Relaxed structures: R-3c Al2O3(0001) on Pnma SrCaSi(001)

2 cells of Al2O3(0001) on 1 of SrCaSi(001), with [1-210] along [010]; the film is strained by +3.4% and −1.9% in the plane and −0.2% along its normal. The learned potential PET-MAD placed the film on the substrate, for up to three pairs of terminations. DFT then relaxed up to 6 Å on each side of the interface, with the rest of the substrate held and the rest of the film rigid, and the same atoms of each slab alone.

The strained slab of R-3c Al2O3(0001) alone (32 Al and 48 O atoms), relaxed in r2SCAN+rVV10:
80
Lattice="4.911 0 0 0 8.0662 0 0 0 28.8" pbc="T T F"
Al 1.154 1.993 6.729
Al 3.609 6.026 6.729
O 0.208 0.594 6.846
O 2.846 1.95 6.847
O 2.663 4.628 6.846
O 0.39 5.984 6.847
O 0.273 3.428 6.87
O 2.728 7.461 6.87
Al 3.576 3.344 7.72
Al 1.12 7.377 7.72
Al 3.572 0.639 7.985
Al 1.117 4.672 7.985
O 1.833 0.565 8.987
O 4.3 2.075 9.012
O 2.017 3.329 8.98
O 4.289 4.597 8.987
O 1.845 6.108 9.012
O 4.473 7.361 8.98
Al 1.084 2.007 9.871
Al 3.54 6.04 9.871
Al 3.553 3.31 10.325
Al 1.098 7.343 10.325
O 0.344 0.738 11.181
O 2.585 1.98 11.169
O 0.344 3.224 11.158
O 2.8 4.771 11.181
O 0.13 6.014 11.169
O 2.8 7.257 11.158
Al 3.55 0.654 12.002
Al 1.095 4.687 12.002
Al 1.081 1.965 12.492
Al 3.537 5.998 12.492
O 2.047 0.636 13.323
O 4.286 1.88 13.312
O 1.832 3.427 13.337
O 4.502 4.669 13.323
O 1.83 5.913 13.312
O 4.287 7.46 13.337
Al 3.537 3.342 14.158
Al 1.081 7.376 14.158
Al 3.55 0.62 14.646
Al 1.095 4.653 14.646
O 0.344 0.535 15.468
O 2.8 2.082 15.491
O 0.13 3.325 15.479
O 2.8 4.569 15.468
O 0.344 6.116 15.491
O 2.585 7.358 15.479
Al 1.095 1.998 16.312
Al 3.55 6.032 16.312
Al 3.537 3.309 16.801
Al 1.081 7.342 16.801
O 1.832 0.738 17.646
O 4.502 1.981 17.633
O 1.83 3.225 17.622
O 4.287 4.771 17.646
O 2.047 6.014 17.633
O 4.286 7.258 17.622
Al 3.533 0.651 18.473
Al 1.078 4.684 18.473
Al 1.092 1.956 18.934
Al 3.547 5.989 18.934
O 0.16 0.633 19.82
O 2.788 1.891 19.787
O 0.342 3.4 19.813
O 2.615 4.666 19.82
O 0.332 5.924 19.787
O 2.797 7.433 19.813
Al 3.518 3.324 20.809
Al 1.063 7.357 20.809
Al 3.513 0.619 21.073
Al 1.058 4.652 21.073
O 1.904 0.534 21.927
O 4.247 2.014 21.949
O 4.359 4.568 21.927
O 1.792 6.047 21.949
O 1.97 3.368 21.952
O 4.425 7.401 21.952
Al 1.026 1.969 22.117
Al 3.482 6.002 22.117
